Relaxed structures: CsIrS2

In CsIrS2, one S atom in 16 was replaced by Cl, As or Sb. All runs used one cell of 32 atoms, in which the atoms and the lattice relaxed.

CsIrS2 (P63/mmc), relaxed in LDA (our DFT code):
{"group": "P6_3/mmc", "cell": {"a": 3.724, "c": 13.968}, "sites": [["Cs", "2d", "1/3", "2/3", 0.75], ["Ir", "2a", 0, 0, 0], ["S", "4f", "1/3", "2/3", 0.0747]]}

CsIrS2 (P63/mmc), relaxed in r2SCAN+D3(BJ) (our DFT code):
{"group": "P6_3/mmc", "cell": {"a": 3.745, "c": 14.487}, "sites": [["Cs", "2d", "1/3", "2/3", 0.75], ["Ir", "2a", 0, 0, 0], ["S", "4f", "1/3", "2/3", 0.0749]]}

CsIrS2 (P63/mmc), relaxed in r2SCANh (our DFT code):
{"group": "P6_3/mmc", "cell": {"a": 3.747, "c": 14.615}, "sites": [["Cs", "2c", "1/3", "2/3", 0.25], ["Ir", "2a", 0, 0, 0], ["S", "4f", "1/3", "2/3", 0.5744]]}

Cl substituting for S in CsIrS2 (P63/mmc), 1 in 16, relaxed in r2SCAN (our DFT code):
{"group": "P3m1", "cell": {"a": 7.547, "c": 14.609}, "sites": [["Cl", "1a", 0, 0, 0.5834], ["Cs", "1a", 0, 0, 0.253], ["Cs", "1c", "2/3", "1/3", 0.7487], ["Cs", "3d", 0.0009, 0.5005, 0.2492], ["Cs", "3d", 0.1684, 0.3367, 0.7538], ["Ir", "1b", "1/3", "2/3", 0.5006], ["Ir", "1b", "1/3", "2/3", 0.9997], ["Ir", "3d", 0.3334, 0.1667, 0.9997], ["Ir", "3d", 0.3492, 0.1746, 0.4959], ["S", "1a", 0, 0, 0.926], ["S", "1c", "2/3", "1/3", 0.0737], ["S", "1c", "2/3", "1/3", 0.4221], ["S", "3d", 0.1665, 0.3329, 0.0738], ["S", "3d", 0.1678, 0.3357, 0.4254], ["S", "3d", 0.5003, 0.0005, 0.9261], ["S", "3d", 0.5014, 0.0027, 0.5738]]}

Cl substituting for S in CsIrS2 (P63/mmc), 1 in 16, relaxed in PBEsol (VASP):
{"group": "P3m1", "cell": {"a": 7.529, "c": 14.166}, "sites": [["Cl", "1a", 0, 0, 0.5793], ["Cs", "1a", 0, 0, 0.2528], ["Cs", "1c", "2/3", "1/3", 0.7493], ["Cs", "3d", 0.0009, 0.5005, 0.2491], ["Cs", "3d", 0.1681, 0.3363, 0.7534], ["Ir", "1b", "1/3", "2/3", 0.501], ["Ir", "1b", "1/3", "2/3", 0.9997], ["Ir", "3d", 0.3335, 0.1667, 0.9996], ["Ir", "3d", 0.3472, 0.1736, 0.4968], ["S", "1a", 0, 0, 0.9261], ["S", "1c", "2/3", "1/3", 0.0734], ["S", "1c", "2/3", "1/3", 0.4223], ["S", "3d", 0.1665, 0.3329, 0.0735], ["S", "3d", 0.168, 0.336, 0.4259], ["S", "3d", 0.5001, 0.0003, 0.9262], ["S", "3d", 0.5012, 0.0024, 0.5741]]}

Cl substituting for S in CsIrS2 (P63/mmc), 1 in 16, relaxed in LDA (our DFT code):
{"group": "P3m1", "cell": {"a": 7.467, "c": 13.961}, "sites": [["Cl", "1a", 0, 0, 0.5788], ["Cs", "1a", 0, 0, 0.2525], ["Cs", "1c", "2/3", "1/3", 0.7499], ["Cs", "3d", 0.0009, 0.5004, 0.2491], ["Cs", "3d", 0.168, 0.336, 0.753], ["Ir", "1b", "1/3", "2/3", 0.5013], ["Ir", "1b", "1/3", "2/3", 0.9997], ["Ir", "3d", 0.3335, 0.1667, 0.9995], ["Ir", "3d", 0.3467, 0.1733, 0.4971], ["S", "1a", 0, 0, 0.9253], ["S", "1c", "2/3", "1/3", 0.074], ["S", "1c", "2/3", "1/3", 0.4221], ["S", "3d", 0.1664, 0.3329, 0.0742], ["S", "3d", 0.168, 0.336, 0.4253], ["S", "3d", 0.5001, 0.0001, 0.9255], ["S", "3d", 0.5012, 0.0023, 0.575]]}

Cl substituting for S in CsIrS2 (P63/mmc), 1 in 16, relaxed in r2SCAN+D3(BJ) (our DFT code):
{"group": "P3m1", "cell": {"a": 7.515, "c": 14.494}, "sites": [["Cl", "1a", 0, 0, 0.5837], ["Cs", "1a", 0, 0, 0.2526], ["Cs", "1c", "2/3", "1/3", 0.7492], ["Cs", "3d", 0.0009, 0.5005, 0.2492], ["Cs", "3d", 0.1683, 0.3366, 0.7534], ["Ir", "1b", "1/3", "2/3", 0.5008], ["Ir", "1b", "1/3", "2/3", 0.9997], ["Ir", "3d", 0.3335, 0.1667, 0.9997], ["Ir", "3d", 0.3488, 0.1744, 0.496], ["S", "1a", 0, 0, 0.9253], ["S", "1c", "2/3", "1/3", 0.0743], ["S", "1c", "2/3", "1/3", 0.4216], ["S", "3d", 0.1665, 0.3329, 0.0744], ["S", "3d", 0.1678, 0.3356, 0.4249], ["S", "3d", 0.5002, 0.0004, 0.9255], ["S", "3d", 0.5013, 0.0026, 0.5745]]}

Cl substituting for S in CsIrS2 (P63/mmc), 1 in 16, relaxed in HSE06 (VASP):
{"group": "P3m1", "cell": {"a": 7.523, "c": 14.579}, "sites": [["Cl", "1a", 0, 0, 0.5803], ["Cs", "1a", 0, 0, 0.2547], ["Cs", "1c", "2/3", "1/3", 0.7486], ["Cs", "3d", 0.001, 0.5005, 0.2488], ["Cs", "3d", 0.168, 0.3359, 0.7534], ["Ir", "1b", "1/3", "2/3", 0.5012], ["Ir", "1b", "1/3", "2/3", 0.9997], ["Ir", "3d", 0.3334, 0.1667, 0.9994], ["Ir", "3d", 0.3482, 0.1741, 0.4969], ["S", "1a", 0, 0, 0.9259], ["S", "1c", "2/3", "1/3", 0.0731], ["S", "1c", "2/3", "1/3", 0.4226], ["S", "3d", 0.1663, 0.3326, 0.0734], ["S", "3d", 0.1684, 0.3368, 0.426], ["S", "3d", 0.5001, 0.0002, 0.9261], ["S", "3d", 0.5016, 0.0032, 0.5738]]}

As substituting for S in CsIrS2 (P63/mmc), 1 in 16, spin-polarized, relaxed in r2SCAN (our DFT code):
{"group": "P3m1", "cell": {"a": 7.551, "c": 14.629}, "sites": [["As", "1a", 0, 0, 0.5717], ["Cs", "1a", 0, 0, 0.2515], ["Cs", "1c", "2/3", "1/3", 0.7492], ["Cs", "3d", 0.0031, 0.5016, 0.2486], ["Cs", "3d", 0.1684, 0.3368, 0.7524], ["Ir", "1b", "1/3", "2/3", 0.0002], ["Ir", "1b", "1/3", "2/3", 0.5012], ["Ir", "3d", 0.3333, 0.1666, 0.9999], ["Ir", "3d", 0.3365, 0.1682, 0.5011], ["S", "1a", 0, 0, 0.926], ["S", "1c", "2/3", "1/3", 0.0739], ["S", "1c", "2/3", "1/3", 0.4147], ["S", "3d", 0.1663, 0.3326, 0.0737], ["S", "3d", 0.1667, 0.3335, 0.4276], ["S", "3d", 0.5001, 0.0003, 0.9264], ["S", "3d", 0.5008, 0.0017, 0.5741]]}

As substituting for S in CsIrS2 (P63/mmc), 1 in 16, spin-polarized, relaxed in PBEsol (VASP):
{"group": "P3m1", "cell": {"a": 7.534, "c": 14.203}, "sites": [["As", "1a", 0, 0, 0.5737], ["Cs", "1a", 0, 0, 0.251], ["Cs", "1c", "2/3", "1/3", 0.7486], ["Cs", "3d", 0.0035, 0.5018, 0.2489], ["Cs", "3d", 0.169, 0.3379, 0.7527], ["Ir", "1b", "1/3", "2/3", 0.0002], ["Ir", "1b", "1/3", "2/3", 0.5006], ["Ir", "3d", 0.3333, 0.1666, 0.0001], ["Ir", "3d", 0.3373, 0.1687, 0.5002], ["S", "1a", 0, 0, 0.9265], ["S", "1c", "2/3", "1/3", 0.0739], ["S", "1c", "2/3", "1/3", 0.4148], ["S", "3d", 0.1664, 0.3327, 0.4277], ["S", "3d", 0.1664, 0.3328, 0.0735], ["S", "3d", 0.5003, 0.0005, 0.9269], ["S", "3d", 0.5008, 0.0016, 0.5734]]}

As substituting for S in CsIrS2 (P63/mmc), 1 in 16, spin-polarized, relaxed in LDA (our DFT code):
{"group": "P3m1", "cell": {"a": 7.471, "c": 14.004}, "sites": [["As", "1a", 0, 0, 0.575], ["Cs", "1a", 0, 0, 0.2507], ["Cs", "1c", "2/3", "1/3", 0.7485], ["Cs", "3d", 0.0038, 0.5019, 0.2492], ["Cs", "3d", 0.1692, 0.3384, 0.7527], ["Ir", "1b", "1/3", "2/3", 0.0002], ["Ir", "1b", "1/3", "2/3", 0.5005], ["Ir", "3d", 0.3333, 0.1666, 0.0002], ["Ir", "3d", 0.3373, 0.1687, 0.5], ["S", "1a", 0, 0, 0.9258], ["S", "1c", "2/3", "1/3", 0.0747], ["S", "1c", "2/3", "1/3", 0.4142], ["S", "3d", 0.1662, 0.3325, 0.427], ["S", "3d", 0.1664, 0.3329, 0.0742], ["S", "3d", 0.5003, 0.0005, 0.9263], ["S", "3d", 0.5008, 0.0015, 0.5739]]}

As substituting for S in CsIrS2 (P63/mmc), 1 in 16, spin-polarized, relaxed in r2SCAN+D3(BJ) (our DFT code):
{"group": "P3m1", "cell": {"a": 7.518, "c": 14.517}, "sites": [["As", "1a", 0, 0, 0.5726], ["Cs", "1a", 0, 0, 0.2515], ["Cs", "1c", "2/3", "1/3", 0.7493], ["Cs", "3d", 0.0033, 0.5016, 0.2487], ["Cs", "3d", 0.1685, 0.3369, 0.7523], ["Ir", "1b", "1/3", "2/3", 0.0002], ["Ir", "1b", "1/3", "2/3", 0.5012], ["Ir", "3d", 0.3333, 0.1666, 0.9999], ["Ir", "3d", 0.3368, 0.1684, 0.5011], ["S", "1a", 0, 0, 0.9254], ["S", "1c", "2/3", "1/3", 0.0745], ["S", "1c", "2/3", "1/3", 0.4141], ["S", "3d", 0.1663, 0.3325, 0.0743], ["S", "3d", 0.1667, 0.3334, 0.427], ["S", "3d", 0.5001, 0.0002, 0.9258], ["S", "3d", 0.5008, 0.0016, 0.5747]]}

As substituting for S in CsIrS2 (P63/mmc), 1 in 16, spin-polarized, relaxed in HSE06 (our DFT code):
{"group": "P3m1", "cell": {"a": 7.529, "c": 14.558}, "sites": [["As", "1a", 0, 0, 0.5696], ["Cs", "1a", 0, 0, 0.2517], ["Cs", "1c", "2/3", "1/3", 0.7489], ["Cs", "3d", 0.0026, 0.5013, 0.249], ["Cs", "3d", 0.1684, 0.3367, 0.7523], ["Ir", "1b", "1/3", "2/3", 0.5019], ["Ir", "1b", "1/3", "2/3", 0.9999], ["Ir", "3d", 0.3333, 0.1666, 0.9996], ["Ir", "3d", 0.3369, 0.1684, 0.5015], ["S", "1a", 0, 0, 0.9261], ["S", "1c", "2/3", "1/3", 0.0733], ["S", "1c", "2/3", "1/3", 0.4159], ["S", "3d", 0.1663, 0.3326, 0.0732], ["S", "3d", 0.1668, 0.3336, 0.4283], ["S", "3d", 0.5001, 0.0002, 0.9265], ["S", "3d", 0.5012, 0.0024, 0.574]]}

Sb substituting for S in CsIrS2 (P63/mmc), 1 in 16, spin-polarized, relaxed in r2SCAN (our DFT code):
{"group": "P3m1", "cell": {"a": 7.578, "c": 14.76}, "sites": [["Cs", "1a", 0, 0, 0.2514], ["Cs", "1c", "2/3", "1/3", 0.7406], ["Cs", "3d", 0.005, 0.5025, 0.2481], ["Cs", "3d", 0.1721, 0.3441, 0.7613], ["Ir", "1b", "1/3", "2/3", 0.0001], ["Ir", "1b", "1/3", "2/3", 0.4985], ["Ir", "3d", 0.3335, 0.1667, 0.0014], ["Ir", "3d", 0.3436, 0.1718, 0.4973], ["S", "1a", 0, 0, 0.9285], ["S", "1c", "2/3", "1/3", 0.0747], ["S", "1c", "2/3", "1/3", 0.407], ["S", "3d", 0.1667, 0.3334, 0.4258], ["S", "3d", 0.1668, 0.3335, 0.0736], ["S", "3d", 0.501, 0.0021, 0.5704], ["S", "3d", 0.5017, 0.0035, 0.9287], ["Sb", "1a", 0, 0, 0.5794]]}

Sb substituting for S in CsIrS2 (P63/mmc), 1 in 16, spin-polarized, relaxed in PBEsol (VASP):
{"group": "P3m1", "cell": {"a": 7.557, "c": 14.345}, "sites": [["Cs", "1a", 0, 0, 0.2502], ["Cs", "1c", "2/3", "1/3", 0.7395], ["Cs", "3d", 0.0056, 0.5028, 0.2488], ["Cs", "3d", 0.1729, 0.3458, 0.7624], ["Ir", "1b", "1/3", "2/3", 0.0002], ["Ir", "1b", "1/3", "2/3", 0.4971], ["Ir", "3d", 0.3334, 0.1667, 0.0019], ["Ir", "3d", 0.3435, 0.1717, 0.4957], ["S", "1a", 0, 0, 0.9293], ["S", "1c", "2/3", "1/3", 0.0751], ["S", "1c", "2/3", "1/3", 0.4072], ["S", "3d", 0.1661, 0.3322, 0.4255], ["S", "3d", 0.167, 0.3339, 0.0737], ["S", "3d", 0.5008, 0.0015, 0.5691], ["S", "3d", 0.5019, 0.0037, 0.9295], ["Sb", "1a", 0, 0, 0.5819]]}

Sb substituting for S in CsIrS2 (P63/mmc), 1 in 16, spin-polarized, relaxed in LDA (our DFT code):
{"group": "P3m1", "cell": {"a": 7.491, "c": 14.153}, "sites": [["Cs", "1a", 0, 0, 0.25], ["Cs", "1c", "2/3", "1/3", 0.7403], ["Cs", "3d", 0.0058, 0.5029, 0.2491], ["Cs", "3d", 0.1739, 0.3478, 0.7621], ["Ir", "1b", "1/3", "2/3", 0.0004], ["Ir", "1b", "1/3", "2/3", 0.4966], ["Ir", "3d", 0.3334, 0.1667, 0.0021], ["Ir", "3d", 0.3426, 0.1713, 0.4947], ["S", "1a", 0, 0, 0.9286], ["S", "1c", "2/3", "1/3", 0.0761], ["S", "1c", "2/3", "1/3", 0.4067], ["S", "3d", 0.1658, 0.3316, 0.4246], ["S", "3d", 0.167, 0.3339, 0.0746], ["S", "3d", 0.5009, 0.0018, 0.5692], ["S", "3d", 0.5019, 0.0037, 0.9291], ["Sb", "1a", 0, 0, 0.5851]]}

Sb substituting for S in CsIrS2 (P63/mmc), 1 in 16, spin-polarized, relaxed in r2SCAN+D3(BJ) (our DFT code):
{"group": "P3m1", "cell": {"a": 7.546, "c": 14.639}, "sites": [["Cs", "1a", 0, 0, 0.2512], ["Cs", "1c", "2/3", "1/3", 0.7423], ["Cs", "3d", 0.0053, 0.5026, 0.2481], ["Cs", "3d", 0.1723, 0.3445, 0.7606], ["Ir", "1b", "1/3", "2/3", 0.0001], ["Ir", "1b", "1/3", "2/3", 0.4987], ["Ir", "3d", 0.3334, 0.1667, 0.0013], ["Ir", "3d", 0.3438, 0.1719, 0.4973], ["S", "1a", 0, 0, 0.9277], ["S", "1c", "2/3", "1/3", 0.0753], ["S", "1c", "2/3", "1/3", 0.4066], ["S", "3d", 0.1667, 0.3334, 0.0742], ["S", "3d", 0.1667, 0.3335, 0.4252], ["S", "3d", 0.501, 0.002, 0.5712], ["S", "3d", 0.5017, 0.0033, 0.928], ["Sb", "1a", 0, 0, 0.5802]]}

Sb substituting for S in CsIrS2 (P63/mmc), 1 in 16, spin-polarized, relaxed in HSE06 (VASP):
{"group": "P3m1", "cell": {"a": 7.563, "c": 14.698}, "sites": [["Cs", "1a", 0, 0, 0.2517], ["Cs", "1c", "2/3", "1/3", 0.7397], ["Cs", "3d", 0.0043, 0.5022, 0.2485], ["Cs", "3d", 0.1717, 0.3434, 0.761], ["Ir", "1b", "1/3", "2/3", 0.0001], ["Ir", "1b", "1/3", "2/3", 0.499], ["Ir", "3d", 0.3335, 0.1667, 0.0012], ["Ir", "3d", 0.3439, 0.172, 0.4975], ["S", "1a", 0, 0, 0.9286], ["S", "1c", "2/3", "1/3", 0.0742], ["S", "1c", "2/3", "1/3", 0.409], ["S", "3d", 0.1668, 0.3336, 0.0734], ["S", "3d", 0.1669, 0.3337, 0.4263], ["S", "3d", 0.501, 0.0021, 0.5703], ["S", "3d", 0.5015, 0.0031, 0.9286], ["Sb", "1a", 0, 0, 0.5771]]}
